Relaxed structures from a DFT study of the reaction O-H* + Si(nPr)Cl3 → O-Si(nPr)Cl2* + HCl (first ligand exchange) on hydroxylated α-Al2O3(0001), with 15.3 bridging OH per nm²

They can include metastable forms and reference structures, such as a clean host or a free molecule. Learned potentials proposed many of the starting structures, and made any amorphous part.

A slab (Al49C3Cl2H27O84Si), relaxed in r2SCAN+rVV10 with the first 35 atoms held:
166
Lattice="12.5758 0 0 -6.2879 10.891 0 0 0 27.5" pbc="T T F"
Al 0.001 0 6
Al 8.085 1.556 6
Al 3.594 3.112 6
Al -0.897 4.668 6
Al 7.187 6.224 6
Al 2.696 7.78 6
Al -1.796 9.335 6
O 11.002 0.59 6.137
O 1.299 1.069 6.137
O 3.871 1.453 6.137
O 6.511 2.146 6.137
O 9.383 2.625 6.137
O -0.621 3.009 6.137
O 2.019 3.702 6.137
O 4.892 4.181 6.137
O 7.464 4.565 6.137
O -2.472 5.258 6.137
O 0.401 5.737 6.137
O 2.972 6.121 6.137
O 5.612 6.814 6.137
O -4.091 7.293 6.137
O -1.519 7.677 6.137
O 1.121 8.369 6.137
O 3.994 8.848 6.137
O 6.565 9.233 6.137
O -3.37 9.925 6.137
O -0.498 10.404 6.137
O 2.074 10.789 6.137
Al 5.391 1.038 7.002
Al 0.899 2.594 7.002
Al 8.984 4.149 7.002
Al 4.492 5.705 7.002
Al 0.001 7.261 7.002
Al -4.491 8.817 7.002
Al 3.594 10.373 7.002
Al 2.696 0.518 7.278
Al 10.779 2.075 7.28
Al 6.29 3.631 7.28
Al 1.797 5.188 7.282
Al -2.694 6.742 7.281
Al 5.39 8.299 7.283
Al 0.899 9.855 7.281
O 4.276 0.066 8.275
O 6.791 0.562 8.276
O 9.598 0.933 8.279
O -0.216 1.621 8.278
O 2.298 2.112 8.271
O 5.107 2.489 8.276
O 7.87 3.178 8.28
O 10.382 3.671 8.275
O 0.616 4.047 8.279
O 3.375 4.738 8.288
O 5.89 5.226 8.273
O 8.701 5.601 8.277
O -1.11 6.287 8.281
O 1.402 6.785 8.286
O 4.2 7.152 8.294
O 6.97 7.845 8.277
O -3.092 8.339 8.273
O -0.278 8.711 8.28
O 2.475 9.402 8.285
O 4.991 9.893 8.278
O -4.775 10.268 8.276
Al 3.596 3.105 9.144
Al -0.899 4.664 9.149
Al 7.186 6.221 9.147
Al -1.793 9.335 9.146
Al -6.286 10.888 9.15
Al 8.088 1.557 9.153
Al 2.69 7.787 9.167
Al 5.393 1.038 9.609
Al 0.893 2.587 9.604
Al 8.984 4.151 9.611
Al 4.485 5.707 9.617
Al -0.001 7.265 9.615
Al -4.491 8.819 9.607
Al 3.591 10.376 9.614
O 2.213 3.572 10.445
O -1.528 7.9 10.449
O 8.362 0.122 10.466
O 11.187 0.48 10.467
O 1.113 0.963 10.462
O 3.875 1.674 10.461
O 6.698 2.036 10.467
O 9.201 2.523 10.466
O -0.623 3.238 10.451
O 4.711 4.076 10.462
O 7.466 4.79 10.461
O -2.281 5.15 10.462
O 0.232 5.648 10.484
O 2.942 6.34 10.515
O 5.803 6.699 10.454
O 8.299 7.189 10.46
O 1.308 8.244 10.499
O 3.802 8.741 10.465
O 6.565 9.458 10.455
O -3.187 9.816 10.46
O -0.682 10.3 10.453
Al 2.697 0.517 11.387
Al 10.786 2.082 11.389
Al 6.298 3.631 11.386
Al 1.807 5.129 11.365
Al -2.697 6.746 11.382
Al 5.399 8.303 11.366
Al 0.899 9.86 11.392
Al 12.554 0.023 11.723
Al 8.068 1.577 11.728
Al 3.588 3.119 11.714
Al -0.915 4.701 11.723
Al 7.169 6.247 11.717
Al -1.82 9.36 11.71
Al 2.68 7.797 11.763
O 0.64 4.24 12.514
O 4.259 7.315 12.512
O -0.275 8.884 12.522
O 6.935 0.448 12.603
O 9.612 1.111 12.57
O -0.415 1.549 12.621
O 2.444 2.008 12.599
H 0.347 2.152 12.633
O 5.121 2.661 12.57
O 7.668 3.103 12.626
O -2.031 3.568 12.61
H 8.422 3.717 12.647
O 3.171 4.653 12.589
O 6.049 5.115 12.612
H 3.912 5.28 12.587
O 8.709 5.77 12.562
O -1.324 6.225 12.617
H -0.613 6.885 12.625
O 6.771 7.772 12.615
O -2.942 8.229 12.603
H 7.528 8.383 12.641
O 2.287 9.335 12.636
O 5.14 9.781 12.6
O -4.767 10.438 12.563
O -2.22 10.879 12.619
H 4.824 0.597 12.65
H 3.037 9.955 12.655
O 1.635 6.755 12.928
H 2.808 1.739 13.446
H 0.85 4.331 13.448
H 6.463 4.822 13.429
H 4.516 7.435 13.423
H -2.562 7.962 13.443
H 5.517 9.492 13.435
H 7.273 0.16 13.454
H 9.773 1.372 13.476
H 5.281 2.917 13.478
H -1.652 3.301 13.451
H 8.888 6.019 13.469
H -0.136 9.05 13.457
H -4.591 10.668 13.474
Si 1.702 6.809 14.526
H 4.485 5.684 14.6
H 3.647 8.218 14.92
H 6.114 7.458 15.205
Cl 1.178 4.994 15.428
C 3.27 7.307 15.403
Cl 0.255 8.071 15.378
C 4.356 6.228 15.539
C 5.697 6.804 15.977
H 6.426 6.011 16.161
H 4.01 5.487 16.263
H 2.958 7.631 16.402
H 5.597 7.383 16.899

A slab (Al49C3Cl2H27O84Si), relaxed in r2SCAN+rVV10 with the first 35 atoms held:
166
Lattice="12.5758 0 0 -6.2879 10.891 0 0 0 27.5" pbc="T T F"
Al 0.001 0 6
Al 8.085 1.556 6
Al 3.594 3.112 6
Al -0.897 4.668 6
Al 7.187 6.224 6
Al 2.696 7.78 6
Al -1.796 9.335 6
O 11.002 0.59 6.137
O 1.299 1.069 6.137
O 3.871 1.453 6.137
O 6.511 2.146 6.137
O 9.383 2.625 6.137
O -0.621 3.009 6.137
O 2.019 3.702 6.137
O 4.892 4.181 6.137
O 7.464 4.565 6.137
O -2.472 5.258 6.137
O 0.401 5.737 6.137
O 2.972 6.121 6.137
O 5.612 6.814 6.137
O -4.091 7.293 6.137
O -1.519 7.677 6.137
O 1.121 8.369 6.137
O 3.994 8.848 6.137
O 6.565 9.233 6.137
O -3.37 9.925 6.137
O -0.498 10.404 6.137
O 2.074 10.789 6.137
Al 5.391 1.038 7.002
Al 0.899 2.594 7.002
Al 8.984 4.149 7.002
Al 4.492 5.705 7.002
Al 0.001 7.261 7.002
Al -4.491 8.817 7.002
Al 3.594 10.373 7.002
Al 2.696 0.518 7.278
Al 10.779 2.074 7.28
Al 6.29 3.631 7.28
Al 1.797 5.189 7.281
Al -2.695 6.743 7.28
Al 5.39 8.299 7.284
Al 0.9 9.856 7.281
O 4.277 0.067 8.276
O 6.791 0.563 8.277
O 9.599 0.934 8.277
O -0.214 1.62 8.279
O 2.298 2.113 8.273
O 5.108 2.491 8.277
O 7.87 3.178 8.28
O 10.382 3.671 8.274
O 0.617 4.046 8.28
O 3.373 4.735 8.288
O 5.887 5.225 8.277
O 8.699 5.6 8.275
O -1.11 6.287 8.28
O 1.403 6.784 8.285
O 4.198 7.149 8.295
O 6.969 7.845 8.276
O -3.09 8.341 8.272
O -0.277 8.712 8.28
O 2.474 9.402 8.283
O 4.991 9.893 8.276
O -4.774 10.269 8.276
Al 3.596 3.105 9.141
Al -0.899 4.663 9.143
Al 7.185 6.223 9.147
Al -1.793 9.336 9.146
Al 8.09 1.557 9.154
Al 2.69 7.789 9.169
Al 6.288 10.885 9.154
Al 5.398 1.038 9.61
Al 0.89 2.582 9.603
Al 8.981 4.151 9.609
Al 4.485 5.709 9.621
Al 0.002 7.267 9.612
Al -4.492 8.822 9.607
Al 3.593 10.374 9.615
O -1.523 7.902 10.449
O 8.361 0.125 10.462
O 11.189 0.482 10.464
O 1.116 0.965 10.466
O 3.877 1.674 10.461
O 6.697 2.042 10.469
O 9.2 2.524 10.466
O -0.623 3.239 10.453
O 2.208 3.567 10.455
O 4.7 4.078 10.472
O 7.466 4.793 10.461
O -2.283 5.152 10.456
O 0.228 5.647 10.479
O 2.938 6.322 10.52
O 5.802 6.701 10.461
O 8.308 7.19 10.451
O 1.311 8.235 10.498
O 3.802 8.739 10.458
O 6.567 9.461 10.453
O -3.183 9.817 10.46
O -0.677 10.3 10.455
Al 2.698 0.516 11.385
Al 10.784 2.077 11.388
Al 6.298 3.647 11.394
Al 1.793 5.123 11.352
Al -2.691 6.752 11.379
Al 5.401 8.305 11.397
Al 0.907 9.852 11.388
Al 12.557 0.019 11.73
Al 8.062 1.582 11.729
Al 3.602 3.112 11.706
Al -0.934 4.7 11.71
Al 7.189 6.261 11.714
Al -1.812 9.361 11.711
Al 2.708 7.785 11.764
O 0.611 4.26 12.539
O -0.27 8.88 12.53
O 6.936 0.446 12.605
H 4.843 0.589 12.643
O 9.607 1.108 12.565
O -0.419 1.548 12.624
O 2.467 2.006 12.622
O 5.131 2.666 12.573
O 7.663 3.111 12.628
O -2.042 3.565 12.604
O 3.175 4.65 12.589
O 6.043 5.15 12.598
O 8.722 5.769 12.557
O -1.321 6.224 12.614
H 4.468 6.433 12.648
H -0.606 6.88 12.631
O 4.267 7.379 12.576
O 6.804 7.783 12.602
O -2.936 8.233 12.599
H 7.557 8.396 12.623
O 2.293 9.339 12.609
O 5.135 9.785 12.58
H 3.04 9.964 12.611
O -4.758 10.445 12.56
O -2.21 10.881 12.619
H 0.34 2.153 12.653
H 8.417 3.723 12.655
O 1.661 6.772 12.957
H 2.872 1.669 13.425
H -1.667 3.295 13.445
H -2.566 7.966 13.444
H 5.42 9.438 13.429
H 7.284 0.157 13.452
H 9.782 1.331 13.479
H 5.32 2.901 13.48
H 0.69 4.479 13.473
H 2.803 4.468 13.456
H 6.394 4.896 13.455
H 8.895 6.02 13.464
H -0.13 9.056 13.463
H -4.6 10.647 13.481
Si 1.812 6.894 14.545
H 3.652 9.263 14.539
H 4.184 6.734 14.911
H 5.927 8.424 15.215
Cl 1.369 4.999 15.402
C 3.399 7.309 15.413
Cl 0.343 8.085 15.434
C 3.809 8.78 15.502
C 5.266 8.933 15.925
H 5.559 9.985 15.977
H 3.155 9.293 16.214
H 3.292 6.891 16.421
H 5.444 8.49 16.908

A slab (Al49C3Cl2H27O84Si), relaxed in r2SCAN+rVV10 with the first 35 atoms held:
166
Lattice="12.5758 0 0 -6.2879 10.891 0 0 0 27.5" pbc="T T F"
Al 0.001 0 6
Al 8.085 1.556 6
Al 3.594 3.112 6
Al -0.897 4.668 6
Al 7.187 6.224 6
Al 2.696 7.78 6
Al -1.796 9.335 6
O 11.002 0.59 6.137
O 1.299 1.069 6.137
O 3.871 1.453 6.137
O 6.511 2.146 6.137
O 9.383 2.625 6.137
O -0.621 3.009 6.137
O 2.019 3.702 6.137
O 4.892 4.181 6.137
O 7.464 4.565 6.137
O -2.472 5.258 6.137
O 0.401 5.737 6.137
O 2.972 6.121 6.137
O 5.612 6.814 6.137
O -4.091 7.293 6.137
O -1.519 7.677 6.137
O 1.121 8.369 6.137
O 3.994 8.848 6.137
O 6.565 9.233 6.137
O -3.37 9.925 6.137
O -0.498 10.404 6.137
O 2.074 10.788 6.137
Al 5.39 1.038 7.002
Al 0.899 2.594 7.002
Al 8.984 4.149 7.002
Al 4.492 5.705 7.002
Al 0.001 7.261 7.002
Al -4.49 8.817 7.002
Al 3.594 10.373 7.002
Al 2.696 0.518 7.279
Al 10.779 2.075 7.28
Al 6.29 3.631 7.281
Al 1.796 5.19 7.282
Al -2.694 6.742 7.281
Al 5.39 8.298 7.282
Al 0.899 9.855 7.281
O 4.274 0.068 8.28
O 6.788 0.561 8.277
O 9.598 0.933 8.278
O -0.214 1.622 8.279
O 2.297 2.116 8.279
O 5.105 2.488 8.279
O 7.871 3.176 8.28
O 10.385 3.669 8.277
O 0.616 4.048 8.283
O 3.374 4.737 8.287
O 5.891 5.224 8.272
O 8.703 5.599 8.277
O -1.11 6.288 8.282
O 1.401 6.785 8.283
O 4.202 7.151 8.287
O 6.972 7.844 8.276
O -3.092 8.34 8.273
O -0.28 8.713 8.28
O 2.475 9.402 8.281
O 4.992 9.894 8.274
O -4.776 10.27 8.277
Al 3.595 3.112 9.145
Al 7.188 6.217 9.146
Al -1.794 9.334 9.15
Al 6.286 10.889 9.146
Al 8.087 1.554 9.154
Al -0.897 4.667 9.152
Al 2.692 7.785 9.164
Al 5.39 1.039 9.612
Al 0.897 2.593 9.605
Al 8.987 4.147 9.612
Al 4.487 5.709 9.615
Al 0 7.269 9.617
Al -4.491 8.813 9.606
Al 3.587 10.372 9.612
O 5.81 6.694 10.446
O 8.359 0.123 10.462
O 11.186 0.474 10.463
O 1.107 0.965 10.469
O 3.863 1.68 10.471
O 6.696 2.035 10.468
O 9.203 2.519 10.469
O -0.615 3.227 10.462
O 2.206 3.587 10.469
O 4.714 4.073 10.457
O 7.47 4.784 10.461
O -2.274 5.14 10.463
O 0.233 5.654 10.49
O 2.949 6.346 10.494
O 8.305 7.184 10.458
O -1.529 7.903 10.45
O 1.308 8.249 10.492
O 3.805 8.74 10.453
O 6.562 9.45 10.452
O -3.19 9.816 10.46
O -0.689 10.304 10.461
Al 2.686 0.516 11.372
Al 10.788 2.072 11.389
Al 6.302 3.628 11.389
Al 1.818 5.184 11.392
Al -2.691 6.74 11.379
Al 5.398 8.283 11.374
Al 0.899 9.859 11.396
Al 8.069 1.573 11.731
Al 3.597 3.136 11.706
Al -0.896 4.684 11.722
Al 7.174 6.238 11.717
Al -1.824 9.367 11.72
Al 6.248 10.868 11.716
Al 2.69 7.812 11.756
O 4.259 7.309 12.489
O -0.28 8.889 12.528
O -4.766 10.449 12.548
O 4.044 0.012 12.616
O 6.932 0.45 12.603
H 4.807 0.615 12.649
O 9.616 1.107 12.568
O -0.428 1.493 12.638
H 0.42 1.953 12.647
O 2.391 2.064 12.622
O 5.112 2.65 12.571
O 7.666 3.098 12.627
O -2.006 3.551 12.612
O 0.658 4.346 12.589
O 3.196 4.657 12.599
O 6.04 5.11 12.597
H 3.944 5.278 12.627
O 8.716 5.762 12.561
O -1.315 6.221 12.601
H -0.61 6.888 12.603
O 6.779 7.76 12.611
O -2.941 8.229 12.608
H 7.54 8.363 12.635
O 2.28 9.341 12.622
O 5.125 9.755 12.589
H 8.412 3.721 12.655
H 3.031 9.957 12.657
H 1.063 3.517 12.86
O 1.65 6.736 12.868
H 4.43 7.392 13.429
H -2.558 7.959 13.447
H 7.263 0.156 13.455
H 9.778 1.337 13.483
H 2.767 1.757 13.453
H 5.278 2.908 13.478
H -1.644 3.287 13.461
H 6.397 4.853 13.45
H 8.882 6.017 13.468
H -0.101 8.991 13.466
H 5.432 9.466 13.451
H -4.569 10.574 13.475
Si 1.643 6.559 14.467
H -0.836 4.944 14.621
H 1.722 4.169 14.812
H -0.198 2.545 15.072
C 1.208 4.975 15.34
Cl 3.468 7.093 15.367
Cl 0.357 7.966 15.361
C -0.284 4.673 15.522
C -0.534 3.211 15.874
H -1.596 3.017 16.05
H 1.687 5.053 16.323
H -0.677 5.314 16.315
H 0.004 2.925 16.782

A slab (Al49C3Cl2H27O84Si), relaxed in r2SCAN+rVV10 with the first 35 atoms held:
166
Lattice="12.5758 0 0 -6.2879 10.891 0 0 0 27.5" pbc="T T F"
Al 0.001 0 6
Al 8.085 1.556 6
Al 3.594 3.112 6
Al -0.897 4.668 6
Al 7.187 6.224 6
Al 2.696 7.78 6
Al -1.796 9.335 6
O 11.002 0.59 6.137
O 1.299 1.069 6.137
O 3.871 1.453 6.137
O 6.511 2.146 6.137
O 9.383 2.625 6.137
O -0.621 3.009 6.137
O 2.019 3.702 6.137
O 4.892 4.181 6.137
O 7.464 4.565 6.137
O -2.472 5.258 6.137
O 0.401 5.737 6.137
O 2.972 6.121 6.137
O 5.612 6.814 6.137
O -4.091 7.293 6.137
O -1.519 7.677 6.137
O 1.121 8.369 6.137
O 3.994 8.848 6.137
O 6.565 9.233 6.137
O -3.37 9.925 6.137
O -0.498 10.404 6.137
O 2.074 10.788 6.137
Al 5.39 1.038 7.002
Al 0.899 2.594 7.002
Al 8.984 4.149 7.002
Al 4.492 5.705 7.002
Al 0.001 7.261 7.002
Al -4.49 8.817 7.002
Al 3.594 10.373 7.002
Al 2.696 0.518 7.284
Al 10.778 2.074 7.282
Al 6.292 3.629 7.282
Al 1.798 5.186 7.281
Al -2.695 6.743 7.278
Al 5.39 8.298 7.281
Al 0.899 9.857 7.279
O 4.275 0.071 8.283
O 6.79 0.558 8.278
O 9.598 0.93 8.28
O -0.216 1.622 8.279
O 2.297 2.123 8.296
O 5.11 2.492 8.287
O 7.871 3.174 8.278
O 10.385 3.669 8.276
O 0.62 4.044 8.288
O 3.379 4.725 8.288
O 5.887 5.22 8.28
O 8.701 5.6 8.272
O -1.118 6.292 8.271
O 1.401 6.781 8.273
O 4.204 7.151 8.279
O 6.971 7.844 8.277
O -3.092 8.342 8.274
O -0.285 8.716 8.276
O 2.48 9.4 8.273
O 4.992 9.893 8.277
O -4.777 10.269 8.278
Al 12.573 0.001 9.147
Al 7.192 6.217 9.146
Al 2.692 7.783 9.143
Al 8.088 1.554 9.161
Al 3.606 3.108 9.166
Al -0.907 4.67 9.151
Al -1.798 9.339 9.151
Al 5.398 1.039 9.621
Al 0.898 2.594 9.612
Al 8.983 4.143 9.616
Al 4.498 5.697 9.61
Al -0.011 7.279 9.597
Al -4.494 8.814 9.608
Al 3.59 10.37 9.61
O 0.182 5.639 10.427
O 5.804 6.701 10.447
O 1.314 8.249 10.448
O 8.367 0.103 10.468
O 11.182 0.471 10.475
O 1.107 0.959 10.459
O 3.865 1.686 10.472
O 6.708 2.026 10.468
O 9.205 2.514 10.465
O -0.611 3.226 10.469
O 2.216 3.618 10.525
O 4.693 4.08 10.507
O 7.468 4.788 10.453
O -2.286 5.14 10.464
O 2.97 6.303 10.464
O 8.311 7.186 10.454
O -1.519 7.909 10.459
O 3.803 8.73 10.456
O 6.553 9.449 10.462
O -3.187 9.816 10.458
O -0.678 10.3 10.471
Al 1.721 5.219 11.311
Al 2.688 0.513 11.372
Al 10.79 2.089 11.404
Al 6.317 3.626 11.403
Al -2.682 6.742 11.385
Al 5.385 8.274 11.385
Al 0.918 9.835 11.392
Al 8.098 1.557 11.742
Al -0.915 4.681 11.741
Al 7.194 6.25 11.71
Al 2.708 7.75 11.714
Al -1.813 9.367 11.723
Al 6.256 10.866 11.712
Al 3.609 3.142 11.762
O 6.035 5.139 12.542
O 1.542 6.635 12.495
O -4.774 10.427 12.55
O 4.048 0.001 12.616
O 6.979 0.418 12.62
O 9.639 1.214 12.63
O -0.421 1.479 12.64
O 2.373 2.02 12.565
O 5.143 2.618 12.562
O 7.666 3.089 12.614
O -2.029 3.565 12.593
O 0.657 4.325 12.594
O 8.723 5.774 12.559
O -1.305 6.223 12.607
H -0.574 6.863 12.605
O 4.241 7.357 12.586
O 6.778 7.781 12.592
O -2.94 8.233 12.599
H 7.535 8.389 12.615
O -0.275 8.879 12.574
O 2.268 9.243 12.64
O 5.063 9.784 12.602
H 4.789 0.629 12.652
H 0.441 1.903 12.711
H 1.014 3.438 12.692
H 8.417 3.702 12.679
H 4.516 6.431 12.665
H 3.108 9.714 12.697
H 10.05 0.389 12.898
O 3.252 4.523 12.969
H 1.532 6.422 13.423
H -2.578 7.955 13.443
H 5.349 9.398 13.437
H 7.362 0.175 13.467
H 2.662 1.78 13.454
H 5.384 2.737 13.482
H -1.804 3.228 13.463
H 6.215 4.958 13.467
H 8.876 5.993 13.478
H -0.117 9.165 13.475
H -4.58 10.577 13.474
Si 3.207 4.617 14.564
H 2.496 7.563 14.717
H 0.914 5.374 14.84
H 0.013 7.649 15.176
Cl 3.135 2.703 15.436
Cl 4.968 5.352 15.398
C 1.842 5.577 15.391
C 2.061 7.088 15.601
C 0.759 7.793 15.963
H 0.913 8.865 16.102
H 1.699 5.099 16.365
H 2.799 7.227 16.394
H 0.335 7.392 16.887
